Relaxed structures from a DFT study of the etch step (*Ge)2(*GeH)GeH + NH3(g) → (*Ge)2GeH(NH2) + *GeH2 (NH3 breaking the Ge-Ge dimer bond) on Ge(100)-(2×1), with one H on each dimer atom

They can include metastable forms, forms that only their symmetry keeps from distorting, and reference structures, such as a clean host or a free molecule. Many lattices were held, and may come from another functional. Learned potentials proposed many of the starting structures, and made any amorphous part.

A slab (56 Ge, 27 H and 1 N atoms), relaxed in r2SCAN+rVV10 with the first 32 atoms held:
84
Lattice="11.3135 0 0 0 11.3135 0 0 0 27.5" pbc="T T F"
H 3.677 0.849 6.007
H 9.331 0.846 6
H 4.808 1.98 6.007
H 10.467 1.982 6
H 0.846 3.674 6
H 6.505 3.677 6.007
H 1.982 4.811 6
H 7.637 4.808 6.007
H 3.674 6.503 6
H 9.334 6.505 6.007
H 4.811 7.639 6
H 10.465 7.637 6.007
H 0.849 9.334 6.007
H 6.503 9.331 6
H 1.98 10.465 6.007
H 7.639 10.467 6
Ge 2.828 0 6.937
Ge 8.485 0 6.937
Ge 0 2.828 6.937
Ge 5.657 2.828 6.937
Ge 2.828 5.657 6.937
Ge 8.485 5.657 6.937
Ge 0 8.485 6.937
Ge 5.657 8.485 6.937
Ge 1.414 1.414 8.352
Ge 7.071 1.414 8.352
Ge 4.243 4.243 8.352
Ge 9.899 4.243 8.352
Ge 1.414 7.071 8.352
Ge 7.071 7.071 8.352
Ge 4.243 9.899 8.352
Ge 9.899 9.899 8.352
Ge 11.286 0.026 9.761
Ge 8.502 2.809 9.766
Ge 2.808 2.852 9.765
Ge 0.021 5.638 9.763
Ge 5.632 5.68 9.762
Ge 2.85 8.463 9.762
Ge 8.461 8.512 9.764
Ge 5.681 11.294 9.764
Ge 4.249 1.421 11.097
Ge 7.069 4.249 11.099
Ge 9.901 7.077 11.091
Ge 1.414 9.904 11.087
Ge 9.897 1.419 11.265
Ge 1.414 4.245 11.263
Ge 4.243 7.071 11.264
Ge 7.075 9.91 11.267
Ge 2.828 0.003 12.452
Ge 5.657 2.837 12.477
Ge 8.489 5.663 12.457
Ge -0.001 8.494 12.458
Ge 8.484 0.012 12.739
Ge 0 2.833 12.725
Ge 2.83 5.656 12.732
Ge 5.66 8.488 12.719
Ge 1.499 1.338 14.012
Ge 6.99 1.506 14.047
Ge 4.325 4.168 14.047
Ge 9.814 4.324 14.018
Ge 7.153 6.994 14.014
Ge 1.329 7.155 14.017
Ge 9.984 9.826 14.025
Ge 4.164 9.983 14.008
Ge 5.118 0.525 15.288
Ge 3.353 2.292 15.292
Ge 7.956 3.376 15.3
Ge 6.194 5.144 15.298
Ge 10.781 6.188 15.28
Ge 9.015 7.959 15.28
Ge 2.304 9.016 15.275
Ge 0.54 10.789 15.28
H 5.481 0.083 16.726
H 2.909 2.646 16.732
H 8.394 3.009 16.73
H 5.833 5.583 16.73
H 11.163 5.807 16.731
H 8.633 8.337 16.732
H 2.688 8.635 16.725
H 0.164 11.169 16.733
N 5.623 2.919 17.83
H 4.789 3.403 18.146
H 5.594 1.988 18.235
H 6.417 3.397 18.243

A slab (56 Ge, 27 H and 1 N atoms), relaxed in r2SCAN+rVV10 with the first 32 atoms held:
84
Lattice="11.3135 0 0 0 11.3135 0 0 0 27.5" pbc="T T F"
H 3.677 0.849 6.007
H 9.331 0.846 6
H 4.808 1.98 6.007
H 10.467 1.982 6
H 0.846 3.674 6
H 6.505 3.677 6.007
H 1.982 4.811 6
H 7.637 4.808 6.007
H 3.674 6.503 6
H 9.334 6.505 6.007
H 4.811 7.639 6
H 10.465 7.637 6.007
H 0.849 9.334 6.007
H 6.503 9.331 6
H 1.98 10.465 6.007
H 7.639 10.467 6
Ge 2.828 0 6.937
Ge 8.485 0 6.937
Ge 0 2.828 6.937
Ge 5.657 2.828 6.937
Ge 2.828 5.657 6.937
Ge 8.485 5.657 6.937
Ge 0 8.485 6.937
Ge 5.657 8.485 6.937
Ge 1.414 1.414 8.352
Ge 7.071 1.414 8.352
Ge 4.243 4.243 8.352
Ge 9.899 4.243 8.352
Ge 1.414 7.071 8.352
Ge 7.071 7.071 8.352
Ge 4.243 9.899 8.352
Ge 9.899 9.899 8.352
Ge 11.286 0.026 9.762
Ge 2.828 2.843 9.767
Ge 8.515 2.799 9.769
Ge 0.003 5.642 9.762
Ge 5.634 5.68 9.76
Ge 2.848 8.465 9.764
Ge 8.469 8.487 9.767
Ge 5.67 11.311 9.761
Ge 4.275 1.442 11.145
Ge 7.069 4.244 11.087
Ge 9.868 7.036 11.143
Ge 1.407 9.9 11.091
Ge 1.397 4.228 11.216
Ge 7.081 9.914 11.216
Ge 9.902 1.404 11.278
Ge 4.243 7.071 11.256
Ge 2.828 0.005 12.459
Ge 5.737 2.844 12.534
Ge 8.468 5.577 12.535
Ge 11.304 8.481 12.461
Ge 0 2.855 12.714
Ge 2.778 5.654 12.671
Ge 5.657 8.536 12.674
Ge 8.45 11.308 12.718
Ge 1.48 1.337 14.008
Ge 4.242 4.143 13.978
Ge 1.321 7.144 14.016
Ge 7.173 7.075 13.979
Ge 9.971 9.828 14.009
Ge 4.165 9.992 14.017
Ge 7.105 1.537 14.099
Ge 9.774 4.204 14.096
Ge 5.458 5.859 15.212
Ge 5.176 0.534 15.259
Ge 3.36 2.265 15.289
Ge 10.781 6.129 15.259
Ge 9.052 7.948 15.294
Ge 2.293 9.018 15.268
Ge 0.521 10.788 15.28
Ge 8.334 2.977 15.684
H 4.471 6.845 15.878
H 9.403 1.91 16.101
H 5.476 0.149 16.731
H 2.992 2.685 16.738
H 6.924 4.391 16.721
H 11.168 5.829 16.731
H 8.633 8.315 16.743
H 2.674 8.639 16.722
H 0.151 11.159 16.735
N 6.188 5.128 16.947
H 5.453 4.694 17.502
H 6.623 5.863 17.502

A slab (56 Ge, 27 H and 1 N atoms), relaxed in r2SCAN+rVV10 with the first 32 atoms held:
84
Lattice="11.3135 0 0 0 11.3135 0 0 0 27.5" pbc="T T F"
H 3.677 0.849 6.007
H 9.331 0.846 6
H 4.808 1.98 6.007
H 10.467 1.982 6
H 0.846 3.674 6
H 6.505 3.677 6.007
H 1.982 4.811 6
H 7.637 4.808 6.007
H 3.674 6.503 6
H 9.334 6.505 6.007
H 4.811 7.639 6
H 10.465 7.637 6.007
H 0.849 9.334 6.007
H 6.503 9.331 6
H 1.98 10.465 6.007
H 7.639 10.467 6
Ge 2.828 0 6.937
Ge 8.485 0 6.937
Ge 0 2.828 6.937
Ge 5.657 2.828 6.937
Ge 2.828 5.657 6.937
Ge 8.485 5.657 6.937
Ge 0 8.485 6.937
Ge 5.657 8.485 6.937
Ge 1.414 1.414 8.352
Ge 7.071 1.414 8.352
Ge 4.243 4.243 8.352
Ge 9.899 4.243 8.352
Ge 1.414 7.071 8.352
Ge 7.071 7.071 8.352
Ge 4.243 9.899 8.352
Ge 9.899 9.899 8.352
Ge 5.669 -0.001 9.761
Ge 11.292 0.021 9.762
Ge 2.828 2.843 9.765
Ge 8.515 2.798 9.764
Ge 0 5.644 9.761
Ge 5.629 5.684 9.764
Ge 2.852 8.461 9.764
Ge 8.469 8.486 9.765
Ge 4.271 1.442 11.145
Ge 7.07 4.24 11.082
Ge 9.867 7.038 11.144
Ge 1.413 9.896 11.092
Ge 1.41 4.242 11.209
Ge 7.064 9.898 11.211
Ge 9.902 1.405 11.269
Ge 4.238 7.069 11.27
Ge 5.711 2.871 12.531
Ge 8.438 5.601 12.531
Ge 11.309 8.477 12.46
Ge 2.834 11.312 12.461
Ge 0.033 2.842 12.688
Ge 2.792 5.635 12.69
Ge 5.671 8.514 12.692
Ge 8.464 11.276 12.689
Ge 1.495 1.334 14.01
Ge 7.029 1.451 14.031
Ge 4.281 4.184 14.023
Ge 9.858 4.28 14.028
Ge 7.127 7.031 14.026
Ge 1.331 7.142 14.013
Ge 9.974 9.815 14.011
Ge 4.166 9.977 14.017
Ge 5.135 0.523 15.286
Ge 3.36 2.291 15.284
Ge 10.786 6.174 15.285
Ge 9.021 7.95 15.286
Ge 2.295 9.011 15.272
Ge 0.526 10.782 15.272
Ge 8.626 2.686 15.392
Ge 5.463 5.847 15.352
H 4.387 6.925 15.675
H 9.668 1.645 15.845
H 7.992 3.322 16.626
H 5.499 0.146 16.742
H 2.98 2.667 16.738
H 11.167 5.811 16.741
H 8.648 8.332 16.741
H 2.664 8.642 16.729
H 0.151 11.16 16.724
N 6.177 5.125 16.908
H 5.459 4.687 17.477
H 6.62 5.838 17.48

A slab (56 Ge, 27 H and 1 N atoms), relaxed in r2SCAN+rVV10 with the first 32 atoms held:
84
Lattice="11.3135 0 0 0 11.3135 0 0 0 27.5" pbc="T T F"
H 3.677 0.849 6.007
H 9.331 0.846 6
H 4.808 1.98 6.007
H 10.467 1.982 6
H 0.846 3.674 6
H 6.505 3.677 6.007
H 1.982 4.811 6
H 7.637 4.808 6.007
H 3.674 6.503 6
H 9.334 6.505 6.007
H 4.811 7.639 6
H 10.465 7.637 6.007
H 0.849 9.334 6.007
H 6.503 9.331 6
H 1.98 10.465 6.007
H 7.639 10.467 6
Ge 2.828 0 6.937
Ge 8.485 0 6.937
Ge 0 2.828 6.937
Ge 5.657 2.828 6.937
Ge 2.828 5.657 6.937
Ge 8.485 5.657 6.937
Ge 0 8.485 6.937
Ge 5.657 8.485 6.937
Ge 1.414 1.414 8.352
Ge 7.071 1.414 8.352
Ge 4.243 4.243 8.352
Ge 9.899 4.243 8.352
Ge 1.414 7.071 8.352
Ge 7.071 7.071 8.352
Ge 4.243 9.899 8.352
Ge 9.899 9.899 8.352
Ge 11.289 0.023 9.762
Ge 2.81 2.849 9.765
Ge 8.503 2.808 9.766
Ge 0.024 5.634 9.763
Ge 5.633 5.678 9.764
Ge 2.851 8.46 9.764
Ge 8.461 8.511 9.764
Ge 5.681 11.292 9.762
Ge 4.246 1.412 11.099
Ge 7.067 4.243 11.1
Ge 9.9 7.072 11.088
Ge 1.414 9.9 11.089
Ge 9.897 1.416 11.264
Ge 1.416 4.241 11.264
Ge 4.242 7.065 11.266
Ge 7.071 9.905 11.266
Ge 5.659 2.824 12.477
Ge 8.488 5.659 12.456
Ge 0.001 8.485 12.458
Ge 2.827 11.31 12.457
Ge 8.486 0.004 12.736
Ge 0 2.827 12.725
Ge 2.83 5.65 12.736
Ge 5.657 8.485 12.722
Ge 1.497 1.333 14.014
Ge 6.989 1.492 14.048
Ge 4.324 4.156 14.044
Ge 9.816 4.321 14.015
Ge 7.151 6.988 14.014
Ge 1.331 7.149 14.021
Ge 9.983 9.816 14.022
Ge 4.163 9.98 14.015
Ge 5.118 0.519 15.298
Ge 3.352 2.285 15.295
Ge 7.96 3.366 15.293
Ge 6.196 5.131 15.289
Ge 10.781 6.182 15.282
Ge 9.013 7.952 15.281
Ge 2.301 9.013 15.278
Ge 0.535 10.782 15.278
H 5.481 0.075 16.734
H 2.912 2.656 16.732
H 8.403 3.012 16.726
H 5.834 5.571 16.722
H 11.162 5.799 16.733
H 8.632 8.334 16.731
H 2.684 8.633 16.73
H 0.159 11.164 16.731
N 5.659 2.76 17.835
H 6.527 2.383 18.201
H 5.586 3.713 18.176
H 4.904 2.233 18.265

A slab (56 Ge, 27 H and 1 N atoms), relaxed in r2SCAN+rVV10 with the first 32 atoms held:
84
Lattice="11.3135 0 0 0 11.3135 0 0 0 27.5" pbc="T T F"
H 3.677 0.849 6.007
H 9.331 0.846 6
H 4.808 1.98 6.007
H 10.467 1.982 6
H 0.846 3.674 6
H 6.505 3.677 6.007
H 1.982 4.811 6
H 7.637 4.808 6.007
H 3.674 6.503 6
H 9.334 6.505 6.007
H 4.811 7.639 6
H 10.465 7.637 6.007
H 0.849 9.334 6.007
H 6.503 9.331 6
H 1.98 10.465 6.007
H 7.639 10.467 6
Ge 2.828 0 6.937
Ge 8.485 0 6.937
Ge 0 2.828 6.937
Ge 5.657 2.828 6.937
Ge 2.828 5.657 6.937
Ge 8.485 5.657 6.937
Ge 0 8.485 6.937
Ge 5.657 8.485 6.937
Ge 1.414 1.414 8.352
Ge 7.071 1.414 8.352
Ge 4.243 4.243 8.352
Ge 9.899 4.243 8.352
Ge 1.414 7.071 8.352
Ge 7.071 7.071 8.352
Ge 4.243 9.899 8.352
Ge 9.899 9.899 8.352
Ge 11.289 0.025 9.762
Ge 8.506 2.807 9.764
Ge 2.805 2.852 9.764
Ge 0.021 5.636 9.762
Ge 5.633 5.681 9.762
Ge 2.848 8.465 9.764
Ge 8.461 8.509 9.764
Ge 5.678 11.292 9.762
Ge 4.242 1.415 11.092
Ge 7.069 4.245 11.092
Ge 9.899 7.073 11.091
Ge 1.412 9.902 11.093
Ge 9.899 1.416 11.264
Ge 1.412 4.245 11.264
Ge 4.242 7.072 11.263
Ge 7.07 9.902 11.264
Ge 2.826 0.004 12.459
Ge 5.654 2.831 12.457
Ge 8.484 5.66 12.456
Ge 11.311 8.488 12.459
Ge 8.484 0.002 12.728
Ge -0.001 2.83 12.728
Ge 2.826 5.659 12.727
Ge 5.654 8.488 12.726
Ge 1.496 1.335 14.023
Ge 6.985 1.498 14.018
Ge 4.321 4.16 14.019
Ge 9.815 4.328 14.017
Ge 7.152 6.992 14.017
Ge 1.331 7.156 14.02
Ge 9.981 9.821 14.022
Ge 4.159 9.985 14.019
Ge 5.126 0.532 15.286
Ge 3.359 2.299 15.288
Ge 7.953 3.36 15.278
Ge 6.185 5.129 15.274
Ge 10.781 6.188 15.282
Ge 9.014 7.956 15.283
Ge 2.296 9.019 15.283
Ge 0.528 10.788 15.288
H 5.511 0.149 16.733
H 2.977 2.684 16.736
H 8.339 2.973 16.717
H 5.799 5.52 16.714
H 11.161 5.805 16.732
H 8.631 8.334 16.734
H 2.678 8.636 16.732
H 0.148 11.167 16.738
H 7.132 4.639 18.367
H 8.193 3.774 19.242
N 7.236 4.108 19.226
H 7.15 4.774 19.987

A slab (56 Ge, 27 H and 1 N atoms), relaxed in r2SCAN+rVV10 with the first 32 atoms held:
84
Lattice="11.3135 0 0 0 11.3135 0 0 0 27.5" pbc="T T F"
H 3.677 0.849 6.007
H 9.331 0.846 6
H 4.808 1.98 6.007
H 10.467 1.982 6
H 0.846 3.674 6
H 6.505 3.677 6.007
H 1.982 4.811 6
H 7.637 4.808 6.007
H 3.674 6.503 6
H 9.334 6.505 6.007
H 4.811 7.639 6
H 10.465 7.637 6.007
H 0.849 9.334 6.007
H 6.503 9.331 6
H 1.98 10.465 6.007
H 7.639 10.467 6
Ge 2.828 0 6.937
Ge 8.485 0 6.937
Ge 0 2.828 6.937
Ge 5.657 2.828 6.937
Ge 2.828 5.657 6.937
Ge 8.485 5.657 6.937
Ge 0 8.485 6.937
Ge 5.657 8.485 6.937
Ge 1.414 1.414 8.352
Ge 7.071 1.414 8.352
Ge 4.243 4.243 8.352
Ge 9.899 4.243 8.352
Ge 1.414 7.071 8.352
Ge 7.071 7.071 8.352
Ge 4.243 9.899 8.352
Ge 9.899 9.899 8.352
Ge 11.29 0.024 9.762
Ge 2.81 2.848 9.766
Ge 8.504 2.807 9.766
Ge 0.026 5.632 9.762
Ge 5.633 5.678 9.763
Ge 2.851 8.46 9.764
Ge 8.462 8.51 9.765
Ge 5.68 11.292 9.764
Ge 4.245 1.411 11.102
Ge 7.066 4.242 11.099
Ge 9.901 7.069 11.088
Ge 1.414 9.899 11.09
Ge 9.898 1.415 11.264
Ge 1.418 4.24 11.264
Ge 4.245 7.067 11.266
Ge 7.07 9.903 11.267
Ge 5.655 2.828 12.477
Ge 8.489 5.656 12.456
Ge 11.312 8.486 12.457
Ge 2.828 11.305 12.462
Ge 8.484 0.005 12.737
Ge 0.001 2.826 12.723
Ge 2.833 5.651 12.733
Ge 5.658 8.483 12.726
Ge 1.496 1.33 14.015
Ge 6.989 1.498 14.045
Ge 4.324 4.159 14.049
Ge 9.817 4.319 14.016
Ge 7.153 6.984 14.014
Ge 1.331 7.15 14.015
Ge 9.982 9.816 14.024
Ge 4.163 9.975 14.025
Ge 5.12 0.525 15.298
Ge 3.348 2.287 15.294
Ge 7.961 3.365 15.295
Ge 6.197 5.131 15.296
Ge 10.786 6.181 15.278
Ge 9.014 7.95 15.28
Ge 2.297 9.007 15.284
Ge 0.532 10.783 15.284
H 5.489 0.102 16.74
H 2.899 2.645 16.73
H 8.393 2.996 16.728
H 5.843 5.59 16.723
H 11.178 5.796 16.726
H 8.634 8.33 16.732
H 2.677 8.61 16.733
H 0.151 11.167 16.735
N 5.541 2.982 17.796
H 4.858 3.681 18.073
H 5.256 2.107 18.224
H 6.423 3.248 18.222

A slab (56 Ge, 27 H and 1 N atoms), relaxed in r2SCAN+rVV10 with the first 32 atoms held:
84
Lattice="11.3135 0 0 0 11.3135 0 0 0 27.5" pbc="T T F"
H 3.677 0.849 6.007
H 9.331 0.846 6
H 4.808 1.98 6.007
H 10.467 1.982 6
H 0.846 3.674 6
H 6.505 3.677 6.007
H 1.982 4.811 6
H 7.637 4.808 6.007
H 3.674 6.503 6
H 9.334 6.505 6.007
H 4.811 7.639 6
H 10.465 7.637 6.007
H 0.849 9.334 6.007
H 6.503 9.331 6
H 1.98 10.465 6.007
H 7.639 10.467 6
Ge 2.828 0 6.937
Ge 8.485 0 6.937
Ge 0 2.828 6.937
Ge 5.657 2.828 6.937
Ge 2.828 5.657 6.937
Ge 8.485 5.657 6.937
Ge 0 8.485 6.937
Ge 5.657 8.485 6.937
Ge 1.414 1.414 8.352
Ge 7.071 1.414 8.352
Ge 4.243 4.243 8.352
Ge 9.899 4.243 8.352
Ge 1.414 7.071 8.352
Ge 7.071 7.071 8.352
Ge 4.243 9.899 8.352
Ge 9.899 9.899 8.352
Ge 5.67 0 9.762
Ge 11.291 0.022 9.76
Ge 2.827 2.845 9.765
Ge 8.513 2.801 9.764
Ge 0.001 5.644 9.761
Ge 5.629 5.684 9.763
Ge 2.852 8.462 9.764
Ge 8.469 8.487 9.766
Ge 4.274 1.446 11.145
Ge 7.071 4.244 11.083
Ge 9.868 7.04 11.143
Ge 1.415 9.9 11.09
Ge 1.415 4.246 11.21
Ge 7.067 9.899 11.211
Ge 9.904 1.411 11.266
Ge 4.241 7.074 11.269
Ge 2.833 0.005 12.459
Ge 5.706 2.882 12.533
Ge 8.434 5.609 12.532
Ge 11.311 8.479 12.457
Ge 0.039 2.841 12.687
Ge 2.8 5.639 12.69
Ge 5.676 8.513 12.694
Ge 8.471 11.278 12.686
Ge 1.501 1.339 14.013
Ge 7.017 1.446 14.022
Ge 4.278 4.186 14.037
Ge 9.87 4.294 14.018
Ge 7.117 7.019 14.041
Ge 1.336 7.147 14.01
Ge 9.976 9.814 14.009
Ge 4.168 9.983 14.011
Ge 5.125 0.529 15.291
Ge 3.353 2.299 15.299
Ge 10.791 6.184 15.284
Ge 9.016 7.953 15.283
Ge 2.298 9.017 15.268
Ge 0.527 10.785 15.266
Ge 8.632 2.684 15.363
Ge 5.455 5.829 15.41
H 4.412 6.913 15.761
H 9.657 1.656 15.878
H 8.025 3.306 16.631
H 5.506 0.147 16.741
H 11.169 5.808 16.736
H 8.654 8.336 16.739
H 2.668 8.646 16.723
H 0.152 11.159 16.719
H 2.97 2.663 16.75
H 6.723 4.542 17.05
N 5.908 5.145 17.065
H 6.066 5.876 17.751

A slab (56 Ge, 27 H and 1 N atoms), relaxed in r2SCAN+rVV10 with the first 32 atoms held:
84
Lattice="11.3135 0 0 0 11.3135 0 0 0 27.5" pbc="T T F"
H 3.677 0.849 6.007
H 9.331 0.846 6
H 4.808 1.98 6.007
H 10.467 1.982 6
H 0.846 3.674 6
H 6.505 3.677 6.007
H 1.982 4.811 6
H 7.637 4.808 6.007
H 3.674 6.503 6
H 9.334 6.505 6.007
H 4.811 7.639 6
H 10.465 7.637 6.007
H 0.849 9.334 6.007
H 6.503 9.331 6
H 1.98 10.465 6.007
H 7.639 10.467 6
Ge 2.828 0 6.937
Ge 8.485 0 6.937
Ge 0 2.828 6.937
Ge 5.657 2.828 6.937
Ge 2.828 5.657 6.937
Ge 8.485 5.657 6.937
Ge 0 8.485 6.937
Ge 5.657 8.485 6.937
Ge 1.414 1.414 8.352
Ge 7.071 1.414 8.352
Ge 4.243 4.243 8.352
Ge 9.899 4.243 8.352
Ge 1.414 7.071 8.352
Ge 7.071 7.071 8.352
Ge 4.243 9.899 8.352
Ge 9.899 9.899 8.352
Ge 5.668 0.002 9.761
Ge 11.291 0.023 9.76
Ge 2.826 2.845 9.766
Ge 8.512 2.801 9.764
Ge 0 5.644 9.761
Ge 5.629 5.684 9.763
Ge 2.852 8.461 9.764
Ge 8.469 8.487 9.765
Ge 4.272 1.447 11.145
Ge 7.069 4.242 11.084
Ge 9.867 7.04 11.143
Ge 1.413 9.899 11.088
Ge 1.413 4.247 11.213
Ge 7.068 9.902 11.207
Ge 9.904 1.41 11.266
Ge 4.238 7.07 11.27
Ge 2.831 0.004 12.458
Ge 5.703 2.882 12.535
Ge 8.431 5.61 12.532
Ge 11.31 8.479 12.456
Ge 0.034 2.843 12.689
Ge 2.8 5.635 12.697
Ge 5.673 8.518 12.686
Ge 8.475 11.275 12.684
Ge 1.498 1.338 14.012
Ge 7.018 1.44 14.015
Ge 4.292 4.196 14.049
Ge 9.863 4.296 14.023
Ge 7.125 7.041 14.033
Ge 1.332 7.146 14.01
Ge 9.977 9.812 14.009
Ge 4.164 9.978 14.008
Ge 5.13 0.52 15.284
Ge 3.361 2.294 15.287
Ge 10.785 6.187 15.287
Ge 9.015 7.96 15.293
Ge 2.295 9.015 15.269
Ge 0.527 10.784 15.267
Ge 8.611 2.693 15.366
Ge 5.478 5.874 15.402
H 4.378 6.91 15.724
H 9.633 1.679 15.912
H 7.969 3.316 16.617
H 5.506 0.138 16.735
H 2.981 2.651 16.745
H 11.169 5.812 16.739
H 8.652 8.351 16.742
H 2.668 8.648 16.725
H 0.152 11.161 16.72
H 6.866 4.733 17.049
N 6.162 5.464 17.07
H 5.434 5.171 17.714

A slab (56 Ge, 27 H and 1 N atoms), relaxed in r2SCAN+rVV10 with the first 32 atoms held:
84
Lattice="11.3135 0 0 0 11.3135 0 0 0 27.5" pbc="T T F"
H 3.677 0.849 6.007
H 9.331 0.846 6
H 4.808 1.98 6.007
H 10.467 1.982 6
H 0.846 3.674 6
H 6.505 3.677 6.007
H 1.982 4.811 6
H 7.637 4.808 6.007
H 3.674 6.503 6
H 9.334 6.505 6.007
H 4.811 7.639 6
H 10.465 7.637 6.007
H 0.849 9.334 6.007
H 6.503 9.331 6
H 1.98 10.465 6.007
H 7.639 10.467 6
Ge 2.828 0 6.937
Ge 8.485 0 6.937
Ge 0 2.828 6.937
Ge 5.657 2.828 6.937
Ge 2.828 5.657 6.937
Ge 8.485 5.657 6.937
Ge 0 8.485 6.937
Ge 5.657 8.485 6.937
Ge 1.414 1.414 8.352
Ge 7.071 1.414 8.352
Ge 4.243 4.243 8.352
Ge 9.899 4.243 8.352
Ge 1.414 7.071 8.352
Ge 7.071 7.071 8.352
Ge 4.243 9.899 8.352
Ge 9.899 9.899 8.352
Ge 5.67 0.001 9.762
Ge 11.29 0.024 9.76
Ge 2.827 2.845 9.765
Ge 8.513 2.8 9.764
Ge 0.001 5.644 9.761
Ge 5.629 5.685 9.763
Ge 2.851 8.462 9.763
Ge 8.469 8.486 9.765
Ge 4.274 1.448 11.144
Ge 7.071 4.244 11.083
Ge 9.868 7.039 11.145
Ge 1.413 9.9 11.089
Ge 1.413 4.245 11.21
Ge 7.07 9.9 11.209
Ge 9.903 1.409 11.268
Ge 4.24 7.074 11.268
Ge 2.833 0.004 12.456
Ge 5.711 2.877 12.534
Ge 8.437 5.604 12.535
Ge 11.31 8.48 12.459
Ge 0.032 2.847 12.688
Ge 2.797 5.641 12.691
Ge 5.676 8.517 12.689
Ge 8.471 11.277 12.687
Ge 1.494 1.337 14.007
Ge 7.033 1.452 14.027
Ge 4.281 4.188 14.031
Ge 9.858 4.283 14.03
Ge 7.12 7.03 14.029
Ge 1.331 7.145 14.013
Ge 9.974 9.813 14.011
Ge 4.167 9.98 14.007
Ge 5.136 0.524 15.281
Ge 3.359 2.29 15.285
Ge 10.784 6.178 15.284
Ge 9.015 7.951 15.286
Ge 2.3 9.015 15.267
Ge 0.529 10.783 15.267
Ge 8.635 2.678 15.391
Ge 5.473 5.836 15.377
H 4.417 6.917 15.741
H 9.676 1.63 15.832
H 8.019 3.301 16.641
H 5.499 0.145 16.737
H 2.983 2.66 16.742
H 11.164 5.816 16.74
H 8.648 8.334 16.74
H 2.671 8.648 16.723
H 0.157 11.159 16.72
N 6.227 5.132 16.923
H 5.681 4.359 17.29
H 6.29 5.831 17.657

A slab (56 Ge, 27 H and 1 N atoms), relaxed in r2SCAN+rVV10 with the first 32 atoms held:
84
Lattice="11.3135 0 0 0 11.3135 0 0 0 27.5" pbc="T T F"
H 3.677 0.848 6.007
H 9.331 0.846 6
H 4.808 1.98 6.007
H 10.467 1.982 6
H 0.846 3.674 6
H 6.505 3.677 6.007
H 1.982 4.811 6
H 7.637 4.808 6.007
H 3.674 6.503 6
H 9.334 6.505 6.007
H 4.811 7.639 6
H 10.465 7.637 6.007
H 0.848 9.334 6.007
H 6.503 9.331 6
H 1.98 10.465 6.007
H 7.639 10.467 6
Ge 2.828 0 6.937
Ge 8.485 0 6.937
Ge 0 2.828 6.937
Ge 5.657 2.828 6.937
Ge 2.828 5.657 6.937
Ge 8.485 5.657 6.937
Ge 0 8.485 6.937
Ge 5.657 8.485 6.937
Ge 1.414 1.414 8.352
Ge 7.071 1.414 8.352
Ge 4.243 4.243 8.352
Ge 9.899 4.243 8.352
Ge 1.414 7.071 8.352
Ge 7.071 7.071 8.352
Ge 4.243 9.899 8.352
Ge 9.899 9.899 8.352
Ge 5.669 0 9.762
Ge 11.29 0.023 9.762
Ge 2.826 2.844 9.765
Ge 8.512 2.802 9.765
Ge 0 5.644 9.762
Ge 5.63 5.684 9.764
Ge 2.851 8.462 9.764
Ge 8.468 8.487 9.766
Ge 4.273 1.447 11.144
Ge 7.07 4.244 11.089
Ge 9.868 7.042 11.145
Ge 1.414 9.9 11.092
Ge 1.414 4.247 11.213
Ge 7.067 9.899 11.211
Ge 9.904 1.412 11.268
Ge 4.238 7.072 11.27
Ge 2.834 0.005 12.46
Ge 5.703 2.878 12.535
Ge 8.435 5.611 12.537
Ge 11.31 8.481 12.46
Ge 0.035 2.846 12.691
Ge 2.8 5.637 12.697
Ge 5.674 8.514 12.691
Ge 8.473 11.278 12.686
Ge 1.497 1.338 14.013
Ge 7.017 1.441 14.021
Ge 4.29 4.192 14.045
Ge 9.867 4.297 14.028
Ge 7.124 7.035 14.041
Ge 1.331 7.147 14.013
Ge 9.974 9.813 14.013
Ge 4.165 9.979 14.01
Ge 5.128 0.52 15.289
Ge 3.359 2.295 15.291
Ge 10.784 6.191 15.294
Ge 9.012 7.963 15.302
Ge 2.294 9.018 15.27
Ge 0.524 10.786 15.27
Ge 8.611 2.695 15.367
Ge 5.475 5.86 15.408
H 4.387 6.907 15.732
H 9.629 1.678 15.917
H 7.97 3.324 16.614
H 5.507 0.137 16.74
H 2.976 2.659 16.747
H 11.172 5.811 16.744
H 2.667 8.649 16.725
H 0.15 11.162 16.723
H 8.647 8.353 16.751
H 6.735 4.613 17.091
N 6.13 5.427 17.081
H 5.384 5.273 17.751
